Relaxed structures: P41212 MgAs4(101) on Fd-3m Ge(100)

1 cell of MgAs4(101) on 6 of Ge(100), with [010] along [001]; the film is strained by +4.8% and +1.4% in the plane and −2.3% along its normal. The learned potential PET-MAD placed the film on the substrate, for up to three pairs of terminations. DFT then relaxed up to 6 Å on each side of the interface, with the rest of the substrate held and the rest of the film rigid, and the same atoms of each slab alone.

The interface (80 As, 96 Ge, 12 H and 20 Mg atoms), relaxed in r2SCAN+rVV10:
208
Lattice="4.0008 4.0008 0 -12.0024 12.0024 0 0 0 61.44" pbc="T T F"
H -1.188 2.007 6.879
H 1.194 2.016 6.874
H -5.189 6.008 6.879
H -2.807 6.017 6.874
H -1.188 6.008 6.879
H 1.194 6.017 6.874
H -9.19 10.009 6.879
H -6.807 10.017 6.874
H -5.189 10.009 6.879
H -2.807 10.017 6.874
H -9.19 14.01 6.879
H -6.807 14.018 6.874
Ge 0.005 2.009 7.819
Ge -3.996 6.01 7.819
Ge 0.005 6.01 7.819
Ge -7.996 10.011 7.819
Ge -3.996 10.011 7.819
Ge -7.996 14.011 7.819
Ge 0.003 0.008 9.196
Ge -3.997 4.009 9.196
Ge 0.003 4.009 9.196
Ge -7.998 8.01 9.196
Ge -3.997 8.01 9.196
Ge -7.998 12.011 9.196
Ge -1.997 4.005 10.605
Ge 2.004 4.006 10.605
Ge -5.998 8.006 10.605
Ge -1.997 8.006 10.605
Ge -9.999 12.007 10.605
Ge -5.998 12.007 10.605
Ge -1.999 2.005 12.026
Ge 2.001 2.005 12.026
Ge -6 6.005 12.026
Ge -1.999 6.005 12.026
Ge -10.001 10.006 12.026
Ge -6 10.006 12.026
Ge 0 2 13.443
Ge -4.001 6.001 13.443
Ge 0 6.001 13.443
Ge -8.002 10.002 13.443
Ge -4.001 10.002 13.443
Ge -8.002 14.003 13.443
Ge 0 0 14.857
Ge -4.001 4.001 14.857
Ge 0 4.001 14.857
Ge -8.002 8.002 14.857
Ge -4.001 8.002 14.857
Ge -8.002 12.002 14.857
Ge -2 4.001 16.272
Ge 2 4.001 16.272
Ge -6.001 8.002 16.272
Ge -2 8.002 16.272
Ge -10.002 12.002 16.272
Ge -6.001 12.002 16.272
Ge -2 2 17.686
Ge 2 2 17.686
Ge -6.001 6.001 17.686
Ge -2 6.001 17.686
Ge -10.002 10.002 17.686
Ge -6.001 10.002 17.686
Ge 0 2 19.101
Ge -4.001 6.001 19.101
Ge 0 6.001 19.101
Ge -8.002 10.002 19.101
Ge -4.001 10.002 19.101
Ge -8.002 14.003 19.101
Ge 0 0 20.515
Ge -4.001 4.001 20.515
Ge 0 4.001 20.515
Ge -8.002 8.002 20.515
Ge -4.001 8.002 20.515
Ge -8.002 12.002 20.515
Ge -2 4.001 21.93
Ge 2 4.001 21.93
Ge -6.001 8.002 21.93
Ge -2 8.002 21.93
Ge -10.002 12.002 21.93
Ge -6.001 12.002 21.93
Ge -2 2 23.344
Ge 2 2 23.344
Ge -6.001 6.001 23.344
Ge -2 6.001 23.344
Ge -10.002 10.002 23.344
Ge -6.001 10.002 23.344
Ge -4.001 9.942 24.711
Ge -8.005 14.009 24.734
Ge -0.021 1.971 24.774
Ge -3.984 6.046 24.77
Ge 0.011 6.004 24.775
Ge -8.005 9.952 24.8
Ge -7.969 12.028 26.147
Ge -3.954 4.037 26.164
Ge -0.106 3.981 26.196
Ge 3.952 3.966 26.203
Ge -4.007 8.038 26.233
Ge -4.01 11.864 26.164
Ge -9.987 11.982 27.515
Ge 1.877 3.953 27.602
Ge -6.034 7.846 27.627
Ge -1.922 8.178 27.568
Ge -5.989 11.978 27.639
Ge -2.026 4.12 27.783
Ge -6.85 9.868 28.763
Ge -9.368 10.034 28.848
Ge 1.185 6.04 28.929
Ge 1.479 1.88 29.005
Ge -5.121 6.012 29.038
Ge -1.414 6.25 29.043
Mg 3.109 4.491 30.231
As -3.011 9.442 30.537
As -8.591 13.921 30.574
As 0.219 4.361 31.093
As -7.258 9.119 31.19
Mg -6.036 13.453 31.281
As -2.13 7.282 31.428
As 0.043 2.099 32.057
As 0.242 7.756 32.159
As -6.385 7.044 32.305
As -6.285 10.946 32.503
As -9.671 13.644 32.738
As 0.445 5.533 33.2
As -10.021 11.285 33.193
As -4.262 10.422 33.797
Mg -4.053 7.641 33.987
As -1.233 1.687 34.064
As -3.602 4.973 34.307
As -7.951 10.737 34.331
Mg -8.273 15.16 34.724
Mg -1.146 4.09 35.26
As -7.249 12.723 35.508
As -1.53 8.275 35.656
Mg -4.574 12.3 35.83
As 1.385 3.116 36.06
As -5.827 7.898 36.071
As -10.845 12.746 36.667
As -1.058 6.235 36.934
As 1.322 6.533 37.356
As -5.093 9.799 37.438
As -5.268 5.963 37.459
As -8.533 12.382 37.532
As -8.817 9.994 37.95
As 1.685 4.213 38.216
As 0.052 0.453 38.82
As -3.163 9.219 38.823
Mg -2.755 6.484 39.055
As -6.784 9.528 39.233
As -2.324 3.766 39.429
Mg -7.051 13.938 39.581
Mg 0.117 2.77 40.296
As -6.053 11.503 40.454
As -0.281 7.026 40.653
Mg -3.325 11.051 40.826
As -4.578 6.649 41.068
As -9.369 13.869 41.056
As -9.596 11.497 41.663
As 0.191 4.985 41.93
As 2.571 5.283 42.352
As -3.844 8.55 42.435
As -4.019 4.714 42.455
As -7.284 11.133 42.528
As -7.568 8.745 42.946
As 2.934 2.964 43.212
As -1.914 7.97 43.819
As -10.702 11.206 43.816
Mg -1.506 5.235 44.051
As -5.535 8.279 44.229
As -1.075 2.517 44.425
Mg -5.802 12.689 44.577
Mg 1.366 1.521 45.292
As -4.803 10.254 45.451
As 0.968 5.776 45.649
Mg -2.075 9.802 45.822
As -3.328 5.4 46.064
As -8.12 12.62 46.053
As -8.347 10.248 46.66
As 1.44 3.736 46.926
As 3.82 4.034 47.348
As -2.595 7.301 47.431
As -2.77 3.465 47.451
As -6.035 9.884 47.525
As -6.318 7.496 47.943
As -7.819 13.717 48.208
As -0.665 6.721 48.816
As -9.452 9.957 48.812
Mg -0.257 3.986 49.047
As -4.286 7.029 49.225
As 0.174 1.268 49.422
Mg -4.491 11.466 49.614
Mg -9.373 12.236 50.269
As 2.173 4.527 50.544
As -3.579 8.99 50.47
Mg -0.939 8.551 50.827
As -6.823 11.445 51.029
As -2.179 4.071 51.15
As -7.055 9.076 51.691
As -9.263 14.505 51.713
As -1.249 6.011 52.408
As -10.986 11.059 52.404
As -1.631 2.067 52.463
As -4.756 8.727 52.583
As -5.224 6.356 52.946
As -6.488 12.712 53.108
As -3.313 5.119 53.426
Mg 0.876 2.597 53.538
As -8.17 8.804 53.85
As 0.535 5.321 53.91
Mg -8.546 11.397 54.232
As -10.963 12.168 54.569

The strained slab of P41212 MgAs4(101) alone (80 As and 20 Mg atoms), relaxed in r2SCAN+rVV10:
100
Lattice="4.0008 4.0008 0 -12.0024 12.0024 0 0 0 38.4" pbc="T T F"
As -8.475 13.559 7.054
Mg 2.847 4.018 7.357
As 0.241 4.381 7.747
As -7.282 9.07 7.701
Mg -6.029 13.429 8.056
As -3.443 9.265 8.197
As 0.15 2.06 8.499
As -2.24 7.294 8.651
As 0.123 7.768 9.052
As -6.564 7.316 9.204
As -6.512 10.893 9.158
As -9.529 13.538 9.242
As 0.522 5.464 9.909
As -10.065 11.262 9.931
As -4.496 10.305 10.446
As -1.114 1.693 10.572
Mg -3.955 7.57 10.844
As -8.037 10.705 11.09
As -3.576 4.926 11.175
Mg -8.331 15.147 11.389
Mg -1.096 4.02 11.991
As -7.27 12.693 12.235
As -1.546 8.241 12.407
Mg -4.589 12.267 12.581
As 1.369 3.082 12.811
As -5.842 7.865 12.822
As -10.861 12.712 13.418
As -1.074 6.201 13.685
As 1.307 6.499 14.107
As -5.284 5.929 14.21
As -5.109 9.765 14.189
As -8.548 12.348 14.283
As -8.832 9.96 14.701
As 1.67 4.179 14.967
As 0.036 0.419 15.571
As -3.179 9.185 15.574
Mg -2.771 6.45 15.806
As -6.799 9.494 15.984
As -2.34 3.732 16.18
Mg -7.066 13.904 16.332
Mg 0.101 2.736 17.047
As -6.068 11.469 17.205
As -0.297 6.992 17.403
Mg -3.34 11.017 17.577
As -4.593 6.615 17.819
As -9.384 13.835 17.807
As -9.612 11.463 18.414
As 0.175 4.952 18.681
As 2.556 5.25 19.103
As -4.035 4.68 19.206
As -3.859 8.516 19.186
As -7.299 11.099 19.279
As -7.583 8.711 19.697
As 2.919 2.93 19.963
As -1.929 7.936 20.57
As -10.717 11.172 20.567
Mg -1.522 5.201 20.802
As -5.55 8.245 20.98
As -1.09 2.483 21.176
Mg -5.817 12.655 21.328
Mg 1.35 1.487 22.043
As -4.819 10.22 22.202
As 0.952 5.743 22.4
Mg -2.091 9.768 22.573
As -3.344 5.366 22.815
As -8.135 12.586 22.803
As -8.363 10.214 23.41
As 1.425 3.702 23.677
As 3.805 4 24.099
As -2.785 3.431 24.202
As -2.61 7.267 24.182
As -6.05 9.85 24.276
As -6.334 7.462 24.694
As -7.835 13.684 24.959
As -0.68 6.687 25.566
As -9.468 9.923 25.563
Mg -0.273 3.952 25.798
As -4.301 6.996 25.976
As 0.159 1.234 26.172
Mg -4.506 11.432 26.365
Mg -9.388 12.202 27.02
As -3.594 8.956 27.221
As 2.157 4.494 27.295
Mg -0.955 8.517 27.578
As -6.839 11.411 27.78
As -2.195 4.037 27.901
As -7.07 9.042 28.442
As -9.279 14.471 28.464
As -1.646 2.033 29.214
As -1.264 5.977 29.159
As -11.001 11.025 29.155
As -4.771 8.693 29.333
As -5.24 6.323 29.697
As -6.504 12.678 29.859
As -3.328 5.085 30.177
Mg 0.861 2.563 30.289
As -8.186 8.77 30.601
As 0.52 5.287 30.661
Mg -8.562 11.363 30.983
As -10.979 12.134 31.32

The interface (80 As, 96 Ge, 12 H and 20 Mg atoms), relaxed in r2SCAN+rVV10:
208
Lattice="4.0008 4.0008 0 -12.0024 12.0024 0 0 0 61.44" pbc="T T F"
H -1.188 2.007 6.646
H 1.194 2.016 6.641
H -5.189 6.008 6.646
H -2.807 6.017 6.641
H -1.188 6.008 6.646
H 1.194 6.017 6.641
H -9.19 10.009 6.646
H -6.807 10.017 6.641
H -5.189 10.009 6.646
H -2.807 10.017 6.641
H -9.19 14.01 6.646
H -6.807 14.018 6.641
Ge 0.005 2.009 7.585
Ge -3.996 6.01 7.585
Ge 0.005 6.01 7.585
Ge -7.996 10.011 7.585
Ge -3.996 10.011 7.585
Ge -7.996 14.011 7.585
Ge 0.003 0.008 8.963
Ge -3.997 4.009 8.963
Ge 0.003 4.009 8.963
Ge -7.998 8.01 8.963
Ge -3.997 8.01 8.963
Ge -7.998 12.011 8.963
Ge -1.997 4.005 10.372
Ge 2.004 4.006 10.372
Ge -5.998 8.006 10.372
Ge -1.997 8.006 10.372
Ge -9.999 12.007 10.372
Ge -5.998 12.007 10.372
Ge -1.999 2.005 11.793
Ge 2.001 2.005 11.793
Ge -6 6.005 11.793
Ge -1.999 6.005 11.793
Ge -10.001 10.006 11.793
Ge -6 10.006 11.793
Ge 0 2 13.21
Ge -4.001 6.001 13.21
Ge 0 6.001 13.21
Ge -8.002 10.002 13.21
Ge -4.001 10.002 13.21
Ge -8.002 14.003 13.21
Ge 0 0 14.624
Ge -4.001 4.001 14.624
Ge 0 4.001 14.624
Ge -8.002 8.002 14.624
Ge -4.001 8.002 14.624
Ge -8.002 12.002 14.624
Ge -2 4.001 16.038
Ge 2 4.001 16.038
Ge -6.001 8.002 16.038
Ge -2 8.002 16.038
Ge -10.002 12.002 16.038
Ge -6.001 12.002 16.038
Ge -2 2 17.453
Ge 2 2 17.453
Ge -6.001 6.001 17.453
Ge -2 6.001 17.453
Ge -10.002 10.002 17.453
Ge -6.001 10.002 17.453
Ge 0 2 18.868
Ge -4.001 6.001 18.868
Ge 0 6.001 18.868
Ge -8.002 10.002 18.868
Ge -4.001 10.002 18.868
Ge -8.002 14.003 18.868
Ge 0 0 20.282
Ge -4.001 4.001 20.282
Ge 0 4.001 20.282
Ge -8.002 8.002 20.282
Ge -4.001 8.002 20.282
Ge -8.002 12.002 20.282
Ge -2 4.001 21.697
Ge 2 4.001 21.697
Ge -6.001 8.002 21.697
Ge -2 8.002 21.697
Ge -10.002 12.002 21.697
Ge -6.001 12.002 21.697
Ge -2 2 23.111
Ge 2 2 23.111
Ge -6.001 6.001 23.111
Ge -2 6.001 23.111
Ge -10.002 10.002 23.111
Ge -6.001 10.002 23.111
Ge 0.006 1.951 24.467
Ge -4.005 5.998 24.526
Ge -0.021 6.073 24.534
Ge -7.997 10.015 24.518
Ge -7.99 14.022 24.521
Ge -3.994 9.961 24.6
Ge -0.108 3.97 25.762
Ge -7.929 12.02 25.916
Ge -4.019 4.077 26.03
Ge -7.967 8.033 25.955
Ge -11.969 12.002 25.953
Ge -3.941 7.925 26.065
Ge 1.877 4.101 27.097
Ge -1.961 3.945 27.364
Ge -6.006 7.921 27.427
Ge -5.97 11.934 27.407
Ge -9.885 12.116 27.351
Ge -1.95 7.99 27.607
Ge 1.653 2.189 28.57
Ge -1.086 5.857 28.747
Ge 1.481 5.913 28.701
Ge -5.567 9.934 28.785
Ge -10.052 10.055 28.753
Ge -2.599 10.007 28.919
As -8.197 14.92 29.603
Mg -0.442 1.788 30.396
As -1.427 4.541 30.905
As -8.921 9.099 31.023
Mg -4.36 10.316 31.113
As -8.534 13.124 31.117
As -3.864 4.537 31.4
As -4.261 6.831 32.184
As 1.517 2.016 32.256
As 1.958 4.405 32.382
As -6.928 9.941 32.38
As -6.703 13.745 32.608
As -2.483 10.242 33.006
As -0.355 5.021 33.06
As -0.071 7.371 33.583
As -7.38 11.786 33.904
As -7.114 8.244 34.217
Mg -10.139 12.313 34.239
Mg -2.756 7.841 34.389
As 3.126 4.725 34.494
Mg -1.851 3.203 35.25
As -5.121 8.969 35.449
As 2.433 2.731 35.665
Mg -5.543 11.691 35.839
As -2.725 5.646 36.069
As -9.945 10.438 36.08
As -5.098 5.419 36.676
As 0.393 3.204 36.943
As 0.691 5.584 37.365
As -8.045 11.171 37.447
As -5.462 7.731 37.541
As -7.88 14.997 37.468
As -3.849 11.449 37.959
As -1.628 5.947 38.225
As -1.388 8.315 38.829
As -8.625 13.102 38.832
Mg 0.643 1.507 39.064
As -8.316 9.48 39.242
As 1.925 5.939 39.438
Mg -3.906 9.214 39.59
Mg -3.072 4.379 40.305
As -6.341 10.212 40.463
As 1.184 3.981 40.661
Mg -6.792 12.94 40.835
As -3.975 6.896 41.065
As -11.194 11.687 41.077
As -6.347 6.668 41.672
As -0.856 4.453 41.939
As -0.558 6.833 42.361
As -9.294 12.421 42.444
As 2.873 4.244 42.464
As -6.711 8.981 42.537
As -5.098 12.698 42.955
As -2.877 7.196 43.221
As 2.129 2.348 43.828
As -2.637 9.564 43.825
Mg -0.607 2.756 44.06
As -9.565 10.73 44.238
As 0.676 7.188 44.434
Mg -5.155 10.463 44.586
Mg -4.321 5.628 45.301
As -7.59 11.461 45.46
As -0.065 5.23 45.658
Mg -8.042 14.189 45.831
As -0.441 0.934 46.073
As -5.224 8.145 46.061
As -7.596 7.917 46.669
As -2.105 5.702 46.935
As 1.459 1.667 47.44
As -1.807 8.082 47.357
As 1.624 5.493 47.46
As -7.96 10.23 47.533
As -6.347 13.947 47.952
As -4.126 8.445 48.217
As 0.88 3.597 48.824
As -3.886 10.813 48.821
Mg -1.856 4.005 49.056
As -10.814 11.979 49.234
As -0.573 8.437 49.43
Mg -6.415 11.646 49.581
Mg -5.742 6.769 50.415
As -1.262 6.459 50.59
As -8.878 12.64 50.572
Mg 2.699 3.51 50.767
As -1.583 2.261 51.143
As -6.426 9.333 51.067
As -8.799 8.904 51.589
As -3.343 7.074 51.718
As 0.37 3.156 52.401
As 0.396 6.748 52.436
As -2.907 9.299 52.479
As -9.272 11.124 52.472
As -7.669 15.605 52.953
Mg -2.626 5.106 53.188
As -5.199 9.548 53.223
As -4.917 11.911 53.817
Mg -7.454 12.36 53.935
As -0.137 4.947 53.984
As 0.832 1.678 54.295
As -8.818 14.345 54.808

The strained slab of P41212 MgAs4(101) alone (80 As and 20 Mg atoms), relaxed in r2SCAN+rVV10:
100
Lattice="4.0008 4.0008 0 -12.0024 12.0024 0 0 0 38.4" pbc="T T F"
As -11.206 12.781 6.852
As -7.856 14.433 7.373
Mg -1.235 2.148 7.693
As -8.578 9.425 7.657
As -1.597 4.696 7.784
As -3.971 4.377 8.377
Mg -4.413 10.913 8.428
As -9.957 13.908 8.689
As -4.221 6.698 9.076
As 1.602 4.311 9.2
As -6.781 9.963 9.2
As -6.352 13.927 9.24
As -2.439 10.262 9.944
As -0.653 4.786 10.024
As -0.174 7.152 10.537
As -7.28 11.982 10.476
Mg -10.032 12.276 10.884
As 3.108 4.686 11.095
As -7.032 8.306 11.084
Mg -2.795 7.806 11.2
Mg -1.906 3.148 12.053
As -5.051 9.028 12.262
As 2.431 2.748 12.418
Mg -5.545 11.708 12.591
As -2.727 5.663 12.822
As -9.947 10.455 12.833
As -5.1 5.436 13.429
As 0.391 3.221 13.695
As 0.689 5.601 14.117
As -8.047 11.188 14.2
As -7.882 15.014 14.22
As -5.464 7.748 14.294
As -3.851 11.466 14.712
As -1.63 5.964 14.977
As -1.39 8.331 15.581
As -8.626 13.118 15.585
Mg 0.641 1.524 15.816
As -8.318 9.497 15.994
As 1.923 5.956 16.191
Mg -3.907 9.231 16.342
Mg -3.074 4.396 17.058
As -6.343 10.229 17.216
As 1.182 3.997 17.414
Mg -6.794 12.957 17.587
As -3.976 6.912 17.818
As -11.196 11.704 17.829
As -6.349 6.685 18.425
As -0.858 4.47 18.692
As -0.56 6.85 19.114
As 2.872 4.261 19.216
As -9.296 12.437 19.196
As -6.713 8.998 19.29
As -5.1 12.715 19.708
As -2.879 7.213 19.974
As 2.127 2.365 20.581
As -2.639 9.581 20.578
Mg -0.608 2.773 20.813
As -9.567 10.746 20.991
As 0.674 7.205 21.187
Mg -5.157 10.48 21.338
Mg -4.323 5.645 22.054
As -7.592 11.478 22.212
As -0.067 5.247 22.41
Mg -8.043 14.206 22.584
As -0.443 0.95 22.825
As -5.225 8.162 22.814
As -7.598 7.934 23.421
As -2.107 5.719 23.688
As -1.809 8.099 24.11
As 1.457 1.684 24.192
As 1.623 5.51 24.213
As -7.962 10.247 24.286
As -6.349 13.964 24.704
As -4.128 8.462 24.97
As 0.878 3.614 25.577
As -3.888 10.83 25.574
Mg -1.857 4.022 25.809
As -10.816 11.996 25.987
As -0.575 8.454 26.183
Mg -6.416 11.662 26.333
Mg -5.744 6.786 27.168
As -1.263 6.476 27.343
As -8.88 12.657 27.325
Mg 2.698 3.527 27.52
As -6.428 9.35 27.82
As -1.585 2.278 27.895
As -8.801 8.921 28.342
As -3.344 7.091 28.471
As 0.368 3.173 29.154
As 0.394 6.765 29.188
As -2.909 9.316 29.232
As -9.273 11.14 29.225
As -7.671 15.622 29.706
Mg -2.628 5.123 29.941
As -5.201 9.565 29.976
As -4.919 11.928 30.569
As -0.139 4.964 30.736
Mg -7.456 12.377 30.688
As 0.83 1.695 31.047
As -8.819 14.362 31.561

The interface (80 As, 96 Ge, 12 H and 20 Mg atoms), relaxed in r2SCAN+rVV10:
208
Lattice="4.0008 4.0008 0 -12.0024 12.0024 0 0 0 64" pbc="T T F"
H -1.188 2.007 7.467
H 1.194 2.016 7.462
H -5.189 6.008 7.467
H -2.807 6.017 7.462
H -1.188 6.008 7.467
H 1.194 6.017 7.462
H -9.19 10.009 7.467
H -6.807 10.017 7.462
H -5.189 10.009 7.467
H -2.807 10.017 7.462
H -9.19 14.01 7.467
H -6.807 14.018 7.462
Ge 0.005 2.009 8.406
Ge -3.996 6.01 8.406
Ge 0.005 6.01 8.406
Ge -7.996 10.011 8.406
Ge -3.996 10.011 8.406
Ge -7.996 14.011 8.406
Ge 0.003 0.008 9.784
Ge -3.997 4.009 9.784
Ge 0.003 4.009 9.784
Ge -7.998 8.01 9.784
Ge -3.997 8.01 9.784
Ge -7.998 12.011 9.784
Ge -1.997 4.005 11.193
Ge 2.004 4.006 11.193
Ge -5.998 8.006 11.193
Ge -1.997 8.006 11.193
Ge -9.999 12.007 11.193
Ge -5.998 12.007 11.193
Ge -1.999 2.005 12.614
Ge 2.001 2.005 12.614
Ge -6 6.005 12.614
Ge -1.999 6.005 12.614
Ge -10.001 10.006 12.614
Ge -6 10.006 12.614
Ge 0 2 14.031
Ge -4.001 6.001 14.031
Ge 0 6.001 14.031
Ge -8.002 10.002 14.031
Ge -4.001 10.002 14.031
Ge -8.002 14.003 14.031
Ge 0 0 15.445
Ge -4.001 4.001 15.445
Ge 0 4.001 15.445
Ge -8.002 8.002 15.445
Ge -4.001 8.002 15.445
Ge -8.002 12.002 15.445
Ge -2 4.001 16.86
Ge 2 4.001 16.86
Ge -6.001 8.002 16.86
Ge -2 8.002 16.86
Ge -10.002 12.002 16.86
Ge -6.001 12.002 16.86
Ge -2 2 18.274
Ge 2 2 18.274
Ge -6.001 6.001 18.274
Ge -2 6.001 18.274
Ge -10.002 10.002 18.274
Ge -6.001 10.002 18.274
Ge 0 2 19.689
Ge -4.001 6.001 19.689
Ge 0 6.001 19.689
Ge -8.002 10.002 19.689
Ge -4.001 10.002 19.689
Ge -8.002 14.003 19.689
Ge 0 0 21.103
Ge -4.001 4.001 21.103
Ge 0 4.001 21.103
Ge -8.002 8.002 21.103
Ge -4.001 8.002 21.103
Ge -8.002 12.002 21.103
Ge -2 4.001 22.518
Ge 2 4.001 22.518
Ge -6.001 8.002 22.518
Ge -2 8.002 22.518
Ge -10.002 12.002 22.518
Ge -6.001 12.002 22.518
Ge -2 2 23.932
Ge 2 2 23.932
Ge -6.001 6.001 23.932
Ge -2 6.001 23.932
Ge -10.002 10.002 23.932
Ge -6.001 10.002 23.932
Ge 0.008 2.029 25.3
Ge -4.007 6.001 25.279
Ge 0.014 6.038 25.324
Ge -8.004 9.973 25.36
Ge -4.021 10.061 25.394
Ge -7.991 13.963 25.421
Ge 0.009 0.063 26.723
Ge -4.038 4.041 26.707
Ge 0.042 4.025 26.685
Ge -4.099 7.967 26.661
Ge -8.023 8.064 26.919
Ge -7.974 11.889 26.892
Ge -1.966 4.147 28.009
Ge -2.102 8.057 28.01
Ge 2.022 4.008 28.133
Ge -10.04 12.046 28.247
Ge -5.96 7.89 28.272
Ge -5.993 11.863 28.495
Ge -1.923 2.128 29.366
Ge -6.955 14.011 29.369
Ge -2.26 6.099 29.457
Ge -2.421 9.857 29.646
Ge -4.998 9.726 29.724
Ge -9.498 14.062 29.657
As -0.032 6.73 30.435
Mg 0.172 2.453 30.963
Mg -4.228 5.478 31.303
As -5.148 8.217 31.875
As -0.097 4.94 32.013
As 3.624 4.342 32.414
As -7.566 8.084 32.478
As -2.155 5.557 33.168
As -1.749 7.968 33.361
As -10.447 13.514 33.546
As 1.736 5.308 33.635
As -7.874 10.194 33.669
As -6.183 13.968 33.803
As -4.063 8.547 34.056
As -3.751 10.892 34.631
As 0.896 3.419 34.949
Mg -1.809 3.88 35.212
As -10.669 11.861 35.318
As -0.554 8.309 35.462
Mg -6.267 11.576 35.6
Mg -5.502 6.771 36.292
As -8.687 12.574 36.52
As -1.205 6.332 36.697
Mg 2.82 3.289 36.87
As -1.582 2.036 37.112
As -6.364 9.248 37.101
As -8.736 9.02 37.708
As -3.245 6.805 37.974
As -2.947 9.185 38.396
As 0.319 2.77 38.479
As 0.484 6.596 38.499
As -9.101 11.332 38.573
As -7.487 15.05 38.991
As -5.267 9.548 39.256
As -0.261 4.7 39.864
As -5.026 11.915 39.86
Mg -2.996 5.108 40.095
As 0.048 1.079 40.273
As -1.713 9.54 40.469
Mg -7.544 12.815 40.621
Mg -6.71 7.98 41.337
As -9.98 13.813 41.495
As -2.454 7.582 41.693
Mg 1.571 4.538 41.866
As -2.831 3.285 42.108
As -7.613 10.497 42.097
As -9.986 10.269 42.704
As -4.495 8.054 42.971
As -4.197 10.434 43.392
As -0.93 4.019 43.475
As -0.765 7.845 43.495
As -10.35 12.582 43.569
As 3.266 4.296 43.987
As -6.516 10.797 44.252
As -1.51 5.949 44.86
As -6.275 13.165 44.857
Mg -4.245 6.357 45.091
As -1.201 2.328 45.269
As -2.962 10.789 45.466
Mg -8.793 14.064 45.617
Mg -7.959 9.229 46.333
As 0.774 3.06 46.491
As -3.704 8.831 46.689
Mg 0.322 5.788 46.863
As -4.08 4.535 47.104
As -8.862 11.746 47.093
As -11.235 11.518 47.7
As -5.744 9.303 47.967
As -5.446 11.683 48.389
As -2.179 5.268 48.471
As -2.014 9.094 48.492
As 0.404 1.828 48.565
As 2.017 5.545 48.983
As -7.765 12.046 49.249
As -2.759 7.198 49.856
As -7.525 14.414 49.853
Mg -5.494 7.606 50.088
As -2.45 3.577 50.266
As -4.211 12.038 50.462
Mg 1.973 3.259 50.611
As -0.449 4.307 51.396
Mg -9.255 10.457 51.358
As -4.943 10.084 51.696
Mg -0.942 7.059 51.85
As -5.315 5.785 52.114
As -10.123 12.935 52.081
As -0.49 0.67 52.634
As -6.949 10.717 52.901
As -6.713 12.993 53.265
As -0.817 2.978 53.383
As -3.374 6.506 53.416
As -3.245 10.353 53.518
As 0.84 6.824 53.881
As -8.938 13.303 54.211
As 3.21 3.656 54.825
As -3.933 8.412 54.838
Mg 0.639 4.477 55.086
As -3.337 4.816 55.274
Mg -1.649 7.623 55.891
As -1.403 5.168 56.633

The strained slab of P41212 MgAs4(101) alone (80 As and 20 Mg atoms), relaxed in r2SCAN+rVV10:
100
Lattice="4.0008 4.0008 0 -12.0024 12.0024 0 0 0 40.32" pbc="T T F"
As 0.384 7.342 6.95
Mg -1.16 3.115 7.719
As 0.007 5.44 8.352
Mg -4.28 5.427 8.463
As -0.412 0.819 8.787
As -5.147 8.022 8.77
As -7.514 7.794 9.371
As -1.977 5.658 9.761
As 1.532 1.592 10.072
As 1.696 5.42 10.199
As -1.792 7.999 10.229
As -7.849 9.917 10.569
As -6.136 13.932 10.558
As -4.12 8.287 10.952
As 0.962 3.484 11.52
As -3.856 10.67 11.537
Mg -1.755 3.854 11.777
As -10.685 11.927 11.903
As -0.492 8.352 12.238
Mg -6.281 11.583 12.344
Mg -5.529 6.754 13.026
As -8.723 12.613 13.171
As -1.218 6.35 13.375
Mg 2.808 3.307 13.548
As -1.594 2.054 13.79
As -6.377 9.265 13.779
As -8.749 9.038 14.386
As -3.258 6.823 14.652
As -2.96 9.203 15.075
As 0.306 2.788 15.157
As 0.471 6.614 15.177
As -9.113 11.351 15.251
As -7.5 15.068 15.669
As -5.279 9.566 15.934
As -0.273 4.718 16.542
As -5.039 11.934 16.539
Mg -3.009 5.126 16.773
As 0.035 1.097 16.951
As -1.726 9.558 17.148
Mg -7.557 12.833 17.299
Mg -6.723 7.998 18.015
As -9.992 13.831 18.173
As -2.467 7.6 18.371
Mg 1.559 4.556 18.545
As -2.843 3.303 18.786
As -7.626 10.515 18.775
As -9.998 10.287 19.382
As -4.507 8.072 19.649
As -4.209 10.452 20.071
As -0.943 4.037 20.153
As -0.778 7.863 20.174
As -10.362 12.6 20.247
As 3.253 4.314 20.665
As -6.529 10.815 20.931
As -1.523 5.967 21.538
As -6.288 13.183 21.535
Mg -4.258 6.375 21.77
As -1.214 2.346 21.948
As -2.975 10.807 22.144
Mg -8.806 14.082 22.296
Mg -7.972 9.247 23.011
As 0.761 3.078 23.169
As -3.716 8.849 23.367
Mg 0.31 5.806 23.541
As -4.092 4.553 23.782
As -8.875 11.764 23.771
As -11.247 11.536 24.378
As -5.756 9.321 24.645
As -2.192 5.286 25.149
As -5.458 11.701 25.067
As 0.391 1.846 25.243
As -2.027 9.112 25.17
As 2.004 5.563 25.661
As -7.778 12.064 25.927
As -2.772 7.216 26.534
As -7.537 14.432 26.531
Mg -5.507 7.624 26.766
As -2.463 3.595 26.944
As -4.224 12.056 27.14
Mg 1.96 3.277 27.29
Mg -9.268 10.475 28.036
As -0.462 4.325 28.074
As -4.955 10.102 28.374
Mg -0.954 7.077 28.528
As -5.327 5.803 28.792
As -10.136 12.953 28.759
As -0.503 0.688 29.312
As -6.962 10.735 29.58
As -6.726 13.011 29.943
As -0.83 2.996 30.061
As -3.386 6.524 30.094
As -3.258 10.371 30.196
As 0.827 6.842 30.559
As -8.951 13.321 30.889
As 3.198 3.674 31.503
As -3.946 8.43 31.516
Mg 0.626 4.495 31.765
As -3.349 4.834 31.952
Mg -1.662 7.641 32.569
As -1.416 5.186 33.311
